Relaxed structures from a DFT study of randomly placed Si atoms on Mo sites in Mo2N (I41/amd); 6.2 per 100 lattice sites, or 9% of the Mo sites

They can include metastable forms, forms that only their symmetry keeps from distorting, and reference structures, such as a clean host or a free molecule. Many lattices were held, and may come from another functional. Learned potentials proposed many of the starting structures, and made any amorphous part.

A periodic cell (116 Mo, 64 N and 12 Si atoms), relaxed in PBEsol with the lattice free:
192
Lattice="-6.3375 -10.5677 -3.962 10.5491 -6.3477 -3.9205 2.1361 -6.3166 11.7818" pbc="T T T"
Mo 4.24 -16.92 -6.014
Mo 2.11 -14.776 -5.969
N 4.241 -14.796 -5.951
Mo 4.235 -12.701 -5.764
Si 6.316 -8.179 -4.189
Mo -2.07 -12.693 -4.067
Mo 2.135 -12.684 -4.059
Mo -0.029 -14.803 -3.935
N 2.097 -14.797 -3.872
Mo 4.215 -14.812 -3.852
N 6.32 -14.845 -3.854
Mo 0.038 -10.682 -3.914
Mo 4.217 -10.652 -3.913
Mo 8.442 -10.662 -3.919
N -2.11 -10.601 -3.922
Mo 6.348 -12.721 -3.784
Mo -4.243 -10.675 -3.806
N 6.333 -10.664 -3.82
N 2.129 -10.569 -3.837
N 6.326 -8.472 -2.297
N -2.135 -8.425 -2.335
Mo 8.392 -8.455 -2.181
Mo -0.025 -8.402 -2.233
Mo 4.237 -16.906 -2.089
Mo -0.004 -12.656 -2.094
Mo 4.2 -12.721 -2.092
Mo 8.44 -12.717 -2.055
Mo -4.195 -8.444 -2.053
Mo 4.267 -8.422 -2.107
N 6.343 -4.243 -2.081
N 6.35 -16.893 -1.958
Mo -4.232 -12.719 -2.021
N -2.122 -12.695 -1.995
N 2.1 -12.695 -1.981
N 2.101 -8.464 -1.866
Mo 2.098 -6.352 -1.875
Mo 6.312 -6.323 -1.865
N 2.096 -4.259 -1.869
Mo 4.264 -4.211 -1.885
N 2.13 -16.929 -1.838
Mo 2.046 -14.839 -1.778
Mo 6.268 -10.593 -1.765
Mo -2.12 -10.548 -1.847
Mo 2.024 -10.542 -1.761
Mo -2.123 -6.329 -1.847
Mo 6.311 -14.758 -1.738
N 6.313 -12.669 -1.618
Si -0.079 -10.375 -0.439
Si 0.022 -14.659 -0.206
Mo -4.23 -10.558 -0.171
Mo 4.237 -19.026 -0.124
N 4.118 -12.674 -0.065
Mo 4.09 -10.576 -0.078
Mo -2.168 -8.367 -0.128
N -0.015 -8.438 -0.07
Mo 6.333 -8.41 -0.128
N 8.438 -8.443 -0.089
Mo 4.212 -6.357 -0.083
Mo -0.068 -6.349 -0.126
Mo 0.025 -2.076 -0.148
N 4.198 -16.912 -0.035
Mo 4.104 -14.778 -0.043
N -0.062 -12.807 0.015
N 8.454 -12.709 0.031
N -4.239 -12.607 0.042
Mo 8.467 -10.534 0.021
N 4.183 -8.451 -0.032
Mo 8.437 -6.36 0.017
Mo 6.347 -16.963 0.141
Mo 2.064 -12.709 0.112
Mo -2.141 -12.526 0.075
Mo 10.557 -8.341 0.079
N 0.01 -4.227 0.146
Mo 2.104 -8.363 0.229
Mo 2.125 -4.336 0.224
N 4.224 -4.243 0.215
Mo 2.106 -17.078 0.262
Si 6.503 -12.653 0.256
N -0.082 -10.567 1.326
N -0.067 -14.786 1.671
Mo 6.31 -10.615 1.737
Mo 10.598 -10.531 1.744
Mo 6.269 -14.659 1.792
Si 1.905 -6.419 1.758
Si 2.274 -19.054 1.851
Mo 6.387 -19.09 1.862
Mo -2.15 -14.895 1.863
Mo 2.035 -14.811 1.925
Mo 1.93 -10.584 1.942
Mo 6.354 -6.408 1.853
N -0.026 -2.151 1.917
N 4.259 -18.981 2.004
Mo 4.316 -16.866 2.024
N 4.159 -14.773 2.036
N 8.343 -14.785 1.987
Mo 4.215 -12.66 2.008
Mo -0.024 -12.582 2.028
N 4.177 -10.558 1.988
Mo -0.054 -8.531 2.04
Mo 8.472 -8.482 2.035
N -0.023 -6.381 2.028
N 4.303 -6.332 2
Mo -0.081 -16.909 2.067
Mo -4.256 -12.668 2.061
N 8.419 -10.555 2.143
Mo -2.07 -10.53 2.09
Mo 4.317 -8.466 2.057
Si 8.426 -16.637 2.193
Mo 8.408 -12.666 2.179
Mo -0.002 -4.227 2.236
Mo 4.304 -4.229 2.321
Mo 10.571 -12.696 3.632
Si 2.128 -4.391 3.594
Mo 2.118 -16.907 3.683
Mo 6.442 -16.884 3.665
Mo -4.161 -14.809 3.744
N 2.122 -6.283 3.658
Mo 6.315 -21.187 3.753
N 2.144 -18.968 3.801
Mo -2.12 -12.683 3.78
Mo 2.117 -12.677 3.789
Mo 6.262 -12.654 3.835
N 6.273 -10.603 3.791
N 10.58 -10.575 3.813
Mo 2.119 -8.44 3.819
N 6.381 -18.995 3.938
Mo 0.048 -14.766 3.854
N 6.339 -14.807 3.933
Mo -2.014 -8.462 3.854
Mo 6.304 -8.513 3.923
N -2.06 -14.781 3.969
N 2.147 -14.781 4.017
N 2.083 -10.575 3.96
Mo 4.222 -10.558 4.042
Si 8.65 -10.55 4.005
Mo 4.266 -6.504 4.03
N 6.369 -6.428 3.972
Mo 4.296 -19.014 4.071
Mo 4.238 -14.707 4.102
Mo 8.463 -14.725 4.066
Mo 0.007 -10.55 4.127
Mo -0.002 -6.484 4.126
N -2.1 -10.592 4.241
N 2.137 -4.213 5.493
Mo 8.502 -12.484 5.597
Mo 0.073 -16.941 5.728
Si 0.216 -8.468 5.67
N 6.402 -16.884 5.773
N 2.201 -16.845 5.774
N -2.073 -12.809 5.792
Mo 4.245 -12.574 5.78
N 10.623 -12.645 5.822
Mo 4.223 -8.516 5.822
Mo 2.231 -6.371 5.838
Mo 2.153 -19.001 5.912
N -2.004 -16.932 5.931
Mo 4.304 -16.861 5.865
Mo 8.491 -16.829 5.876
Mo 0.006 -12.815 5.881
N 2.134 -12.672 5.875
N 6.391 -12.653 5.914
Mo 6.329 -10.527 5.899
Mo 6.441 -14.761 6.05
Mo 2.281 -10.536 6.015
Mo 10.694 -10.515 5.986
N 2.111 -8.459 6.007
N 6.294 -8.444 6.022
Mo -1.959 -14.84 6.103
Mo 2.075 -14.771 6.134
Mo 10.465 -14.771 6.09
Mo -0.048 -10.447 7.461
Si 0.041 -15 7.586
Mo 8.578 -10.474 7.586
Mo 4.267 -14.733 7.83
N 4.247 -12.643 7.833
N 8.467 -12.599 7.788
Mo -2.06 -12.495 7.83
Mo 4.266 -10.561 7.806
Mo 4.24 -6.339 7.805
Mo 2.098 -12.561 7.947
Mo 10.584 -12.611 7.931
N 0.02 -12.462 7.909
N 0.03 -8.402 7.906
N 4.227 -8.437 7.892
Mo 6.342 -12.618 7.991
Mo 6.358 -8.392 8.049
Mo 2.126 -8.311 8.137
Si 1.978 -6.203 9.521
N 0.009 -10.518 9.654
Mo 2.058 -10.502 9.851
Mo 4.329 -8.474 9.962
N 2.156 -6.326 11.437

A periodic cell (116 Mo, 64 N and 12 Si atoms), relaxed in PBEsol with the lattice free:
192
Lattice="-8.4149 4.2333 -7.7876 8.4841 4.2444 -7.8567 0.0234 -12.717 -7.8222" pbc="T T T"
N 0.11 -2.141 -21.478
Mo 0.084 -4.242 -21.396
Mo -2.018 -4.274 -19.723
Mo 2.187 -4.271 -19.629
Mo -4.141 -6.389 -19.432
N -1.983 -2.123 -19.438
Mo 0.109 -2.138 -19.299
N 2.213 -2.141 -19.091
N -2.048 0.085 -17.791
Mo 0.114 4.279 -17.814
N -2.01 -4.405 -17.711
Mo 0.075 -4.424 -17.657
Mo 4.296 -4.446 -17.705
Mo 0.033 0.148 -17.652
N 2.193 -4.368 -17.614
Mo -4.096 -4.319 -17.628
Mo -2.042 -6.428 -17.514
Mo 2.117 -6.415 -17.478
Si -2.127 -1.939 -17.544
N 2.145 -0.074 -17.438
Si 2.102 -1.938 -17.204
Mo -0.145 -2.181 -16.005
Mo 4.276 -2.219 -15.898
Si -0.004 2.319 -15.912
Mo 0.038 -6.413 -15.754
Mo 0.112 6.371 -15.795
Mo 4.235 -6.387 -15.703
Mo -4.089 -6.34 -15.74
Si -4.029 -2.343 -15.734
Mo -2.136 -0.058 -15.66
N 4.113 -0.019 -15.704
N 0.049 4.251 -15.687
N 0.051 -8.48 -15.553
N 4.274 -8.479 -15.616
Mo -2.078 -8.404 -15.627
Mo -2.081 -4.256 -15.628
N 0.015 -4.275 -15.566
Mo 2.14 -4.28 -15.556
N 4.275 -4.279 -15.641
N -0.039 -0.138 -15.648
Mo 2.168 4.214 -15.551
Mo 6.384 -8.474 -15.522
Mo -6.264 -8.394 -15.507
N -4.163 -8.375 -15.513
N -4.22 -4.273 -15.489
Mo 6.421 -4.232 -15.477
Mo -2.044 4.291 -15.532
Mo -6.362 -4.276 -15.356
Si 2.282 0.108 -15.4
N 0.045 2.056 -14.054
Mo 2.11 -2.04 -14.006
Mo 6.379 -1.931 -13.976
Mo -2.097 -2.065 -13.892
N 0.018 -2.138 -13.866
Mo 2.118 2.123 -13.864
Mo 6.384 -6.41 -13.76
N -4.196 -2.129 -13.848
N 4.244 -2.09 -13.751
Mo -2.024 2.113 -13.82
Mo -2.05 6.387 -13.816
Mo 2.245 6.399 -13.843
N 0.031 -6.334 -13.676
Mo 2.141 -6.31 -13.722
Mo -6.285 -2.003 -13.736
N -4.169 2.116 -13.709
N 0.079 6.331 -13.737
Mo 4.306 -8.446 -13.561
N -4.144 -6.344 -13.612
N 4.242 -6.336 -13.624
Mo 4.24 -4.216 -13.586
Mo 0.032 -0.019 -13.607
Mo 4.322 0.024 -13.62
N 4.302 2.131 -13.603
Mo 0.049 4.225 -13.618
Mo -4.192 -8.46 -13.498
Mo 0.005 -8.449 -13.472
Mo -2.042 -6.311 -13.496
Mo 0.053 -4.246 -13.485
Mo -4.204 0.002 -13.545
Mo -6.239 -6.406 -13.435
Mo -4.189 -4.259 -13.431
Mo 6.509 -4.195 -12.073
Mo -2.078 4.223 -11.981
Mo 2.194 4.212 -11.979
Mo 2.159 -4.192 -11.855
N 2.204 -2.098 -11.908
N 6.396 -2.112 -11.871
Mo -6.293 0.063 -11.859
Mo 6.39 0.068 -11.889
Mo 0.02 2.078 -11.865
Mo 2.125 -8.504 -11.753
N -2.067 -2.104 -11.796
N 2.18 2.123 -11.763
N -2.077 6.316 -11.756
N 2.151 6.323 -11.757
Mo -2.042 -8.525 -11.731
Mo -6.329 -4.24 -11.733
Mo -8.358 -2.136 -11.744
Mo -4.253 -2.101 -11.733
Mo 0.024 -2.09 -11.742
Mo -2.036 -0.011 -11.698
Mo 2.225 -0.02 -11.686
N -2.061 2.145 -11.695
N -6.261 2.163 -11.682
Mo 0.046 6.296 -11.674
Mo 0.048 -10.587 -11.604
N 2.172 -6.352 -11.594
Mo 0.042 -6.348 -11.587
Mo -2.069 -4.17 -11.617
N -6.3 -2.102 -11.595
Mo 4.307 -2.06 -11.596
Mo -4.157 2.092 -11.625
Mo -4.206 -6.375 -11.512
Mo 4.325 -6.35 -11.533
Mo 4.269 2.039 -11.506
N -2.076 -6.374 -11.281
Si 4.394 -0.016 -10.083
Mo -4.177 -0.007 -9.962
Mo -4.216 -4.122 -9.856
Mo 0.056 -4.121 -9.909
Mo 0.009 -0.009 -9.94
N -2.054 4.12 -9.895
N 2.151 4.183 -9.916
Mo 4.256 4.238 -9.865
Mo -2.088 -10.625 -9.753
Mo 2.212 -10.545 -9.789
N 2.142 -4.269 -9.791
Mo 4.306 -4.229 -9.846
Mo 2.084 -2.097 -9.803
Mo 6.512 -2.064 -9.756
N -6.259 -0.056 -9.782
N 6.456 0.041 -9.797
Mo 6.506 2.156 -9.836
N -6.263 4.231 -9.761
Mo -4.153 4.203 -9.754
Mo 0.042 4.209 -9.832
N 6.385 4.235 -9.757
N -2.088 -8.556 -9.7
Mo 0.023 -8.61 -9.659
N 2.178 -8.454 -9.66
Mo -2.133 -2.169 -9.686
Mo 2.051 2.079 -9.651
Mo -6.219 2.125 -9.58
Mo 2.417 -6.36 -9.478
N -2.11 -4.29 -9.471
Mo -6.429 -2.17 -9.472
N -2.097 -0.069 -9.53
N 2.053 -0.025 -9.527
Mo -2.18 2.071 -9.513
Si -2.074 -6.214 -9.401
N 4.364 0.062 -8.25
Si -4.212 1.886 -8.055
Mo 4.337 2.115 -8.054
Mo 0.056 -6.407 -8.032
Mo 0.149 -2.15 -7.955
Mo 4.343 -2.021 -7.99
Mo 0.06 -10.62 -7.924
N 0.009 -4.267 -7.858
Mo -4.331 -2.107 -7.852
N -4.244 0.003 -7.87
N -0.013 -0.013 -7.867
Mo 0.05 2.147 -7.925
N 0.02 -12.706 -7.825
N 4.194 -4.075 -7.773
Mo 2.128 4.237 -7.837
Mo 2.132 -4.123 -7.719
Si 1.918 -0.039 -7.675
Si -1.947 -4.131 -7.573
Si -1.904 -0.01 -7.631
N -0.016 -8.488 -7.485
Mo -2.091 -2.079 -6.202
Mo 2.149 1.989 -6.176
N -4.17 2.146 -6.174
Mo -2.1 2.053 -6.172
Mo 4.172 -0.007 -6.113
N 0.007 -6.21 -6.01
Mo 2.145 -2.003 -5.998
N -0.014 -2.028 -5.881
N 4.221 2.134 -5.943
Mo -4.199 -0.062 -5.791
N 0.04 2.19 -5.849
Mo 0.028 -4.174 -5.746
Mo 0.017 0.049 -5.699
Si 0.109 -8.701 -5.561
N -2.111 -2.089 -4.083
N 2.138 2.137 -4.079
Mo -2.074 -0.001 -3.973
Mo 2.122 0.052 -4.048
Mo -4.231 2.076 -4.026
N -2.076 2.108 -4.047
Mo 0.069 -2.086 -3.823
Mo 0.038 0.008 -2.072

A periodic cell (116 Mo, 64 N and 12 Si atoms), relaxed in PBEsol with the lattice free:
192
Lattice="-8.4413 8.4488 0.0321 2.1644 2.122 -11.7826 -10.5433 -10.5674 -3.869" pbc="T T T"
Mo -14.762 -2.158 -13.958
Si -10.328 -2.126 -13.9
Si -6.094 -2.041 -13.895
Mo -12.75 -4.226 -13.825
N -12.617 2.078 -13.815
N -8.4 -6.384 -13.738
Mo -10.5 -6.316 -13.734
N -8.484 -2.127 -13.686
N -4.205 -2.012 -13.696
Mo -12.683 -0.071 -13.746
Mo -10.492 1.967 -13.707
Mo -8.42 -4.265 -13.57
N -12.719 -2.158 -13.63
Mo -8.427 0.012 -13.553
Mo -14.722 1.969 -13.635
Mo -16.841 -0.027 -13.534
Si -12.616 3.983 -13.515
Mo -6.243 -4.258 -12.024
Mo -10.535 -4.218 -11.979
N -10.559 -2.14 -11.976
N -6.301 -2.14 -12.019
Mo -10.622 4.209 -12.009
Mo -2.097 0.012 -11.902
Mo 0.017 2.148 -11.893
Mo -6.422 4.227 -11.877
Mo -1.995 4.276 -11.924
Mo -8.465 6.301 -11.859
N -14.727 -2.165 -11.786
Mo -14.753 -0.071 -11.76
Mo -10.558 -0.066 -11.833
Mo -6.285 -0.034 -11.812
Mo -6.45 8.47 -11.847
Mo -8.378 -6.366 -11.668
N -10.519 -6.328 -11.656
N -2.114 -2.14 -11.738
Mo -12.644 2.051 -11.656
Mo -8.459 2.132 -11.652
N -6.32 2.121 -11.677
N -2.084 2.121 -11.722
N -6.362 6.345 -11.749
Mo -8.405 -2.125 -11.646
Mo -4.191 -2.116 -11.618
Mo -12.628 -2.034 -11.578
N -10.542 2.133 -11.601
Mo -4.207 2.14 -11.648
N -14.738 2.101 -11.537
Si -4.42 6.306 -11.509
Mo -4.204 4.287 -9.958
N -10.558 -4.228 -9.852
Mo -8.39 -4.192 -9.903
N -6.317 -4.249 -9.908
Mo -6.313 -2.068 -9.873
Mo -16.822 -0.012 -9.861
Mo -12.629 0.025 -9.86
Mo -8.425 -0.011 -9.95
Mo -4.186 0.011 -9.867
N -10.537 4.23 -9.885
N -10.478 -8.443 -9.762
Mo -4.2 -4.192 -9.847
Mo -10.521 -2.101 -9.796
N -2.097 0.004 -9.831
Mo -0.002 -0.014 -9.822
N -6.334 4.225 -9.798
N -2.089 4.205 -9.844
N -6.325 8.429 -9.757
Mo -14.719 -2.173 -9.683
N -14.723 0.016 -9.669
N -6.324 0.021 -9.72
N -10.518 0.059 -9.749
Mo -8.458 4.215 -9.734
Mo -10.517 -6.315 -9.582
Mo -12.665 -4.229 -9.621
Mo -6.358 2.116 -9.608
Mo -2.099 2.115 -9.648
Mo -10.506 6.342 -9.621
Mo -6.332 6.329 -9.587
Mo -10.607 2.135 -9.496
Mo -14.669 2.113 -9.45
Si -4.196 6.439 -8.229
Mo -4.153 -2.105 -7.96
Mo 0.036 2.121 -7.96
Si -12.669 2.304 -7.99
Mo -12.57 -6.327 -7.897
Mo -12.564 -2.143 -7.934
Mo -8.437 -2.101 -7.859
N -8.387 0.013 -7.87
Mo -8.362 2.108 -7.869
Mo -4.196 2.138 -7.879
Mo -8.428 6.35 -7.912
N -8.387 -4.204 -7.829
Mo -6.272 -4.114 -7.796
Mo -16.737 -2.123 -7.762
N -12.607 -0.077 -7.769
N -16.811 0.006 -7.8
N -4.179 -0.022 -7.764
Mo -2.073 4.14 -7.756
N -4.188 4.209 -7.839
Mo -10.464 4.349 -7.751
Mo -10.5 -8.374 -7.69
Mo -8.403 -6.327 -7.738
Mo -10.512 -4.206 -7.748
Mo -10.501 -0.064 -7.659
Mo -2.052 -0.036 -7.747
Mo -6.305 4.124 -7.722
N -12.591 4.234 -7.677
N -8.387 8.452 -7.678
Mo -6.313 8.527 -7.674
Mo -14.706 -0.116 -7.578
Mo -6.259 0.068 -7.63
N -8.392 4.253 -7.625
N -12.597 -4.237 -7.48
Mo -14.717 -4.227 -7.296
N -4.151 6.341 -6.445
Si -10.575 1.983 -6.069
N -12.473 2.14 -6.051
Si -14.515 -2.057 -6.025
Mo -6.28 -2.115 -5.969
Mo -2.044 -2.04 -5.983
Mo -2.056 2.15 -6.025
Mo -10.48 -6.402 -5.92
Mo -10.493 -2.059 -5.921
N -4.141 -2.108 -5.878
Mo -6.283 2.096 -5.925
Mo -14.647 2.163 -5.867
Mo -8.497 -8.404 -5.766
N -12.601 -6.31 -5.789
N -12.619 -2.138 -5.801
N -8.38 -2.131 -5.759
Mo -8.377 -0.02 -5.777
N -8.37 2.145 -5.782
N -4.155 2.162 -5.781
Mo -4.149 4.313 -5.778
Mo -6.166 6.307 -5.786
N -8.301 6.353 -5.843
Mo -8.327 -4.258 -5.748
N -16.955 -2.102 -5.732
Mo -12.574 -0.005 -5.722
Mo -4.104 0.044 -5.656
N -8.358 -6.33 -5.627
Si -12.544 -4.248 -5.551
Mo -4.23 -4.203 -5.634
Mo 0.024 0.006 -5.61
Mo -8.302 4.254 -5.538
N -14.646 -6.309 -4.159
N -10.525 2.203 -4.176
Mo -10.527 -4.232 -4.067
N -14.765 -2.127 -4.14
Mo -14.693 -0.031 -4.133
Si -2.051 0.142 -4.146
Si -10.495 4.277 -4.14
Mo -10.554 -8.453 -4.017
Mo -14.682 -4.223 -3.98
Mo -6.304 -4.207 -4.008
Mo -10.52 0.041 -4.019
Mo -6.337 -0.001 -3.988
N -10.487 -6.338 -3.852
N -6.36 -2.106 -3.902
Mo -12.698 2.046 -3.88
N -2.089 2.109 -3.909
N -10.535 6.221 -3.871
N -10.558 -2.109 -3.843
Mo -4.243 -2.079 -3.801
N -6.308 2.112 -3.83
Mo -8.414 6.347 -3.778
Mo -12.633 -6.289 -3.67
Mo -12.659 -2.22 -3.681
Mo -8.452 -2.164 -3.665
Mo -16.899 -2.148 -3.73
Mo -8.431 2.023 -3.747
N -14.773 2.088 -3.73
Mo -4.221 2.256 -3.695
N -6.248 6.349 -3.74
Mo -6.206 4.248 -3.65
Mo -8.4 -6.248 -3.488
N -2.155 0.001 -2.276
N -10.611 4.202 -2.255
Mo -0.023 0.037 -2.112
Mo -8.504 4.199 -2.076
Si -3.989 4.182 -2.12
Mo -4.22 -4.156 -2.032
N -10.569 -0.032 -1.95
Mo -8.448 0.018 -1.969
Mo -4.207 -0.034 -2.012
Mo -10.601 2.062 -2.002
Mo -2.196 -2.122 -1.892
N -6.341 0.069 -1.926
Mo -6.266 -2.061 -1.824
Mo -2.024 2.134 -1.84
Mo -6.456 2.179 -1.751
Mo -6.509 6.321 -1.667
N -6.477 4.261 -1.555
N -0.035 0.018 -0.004
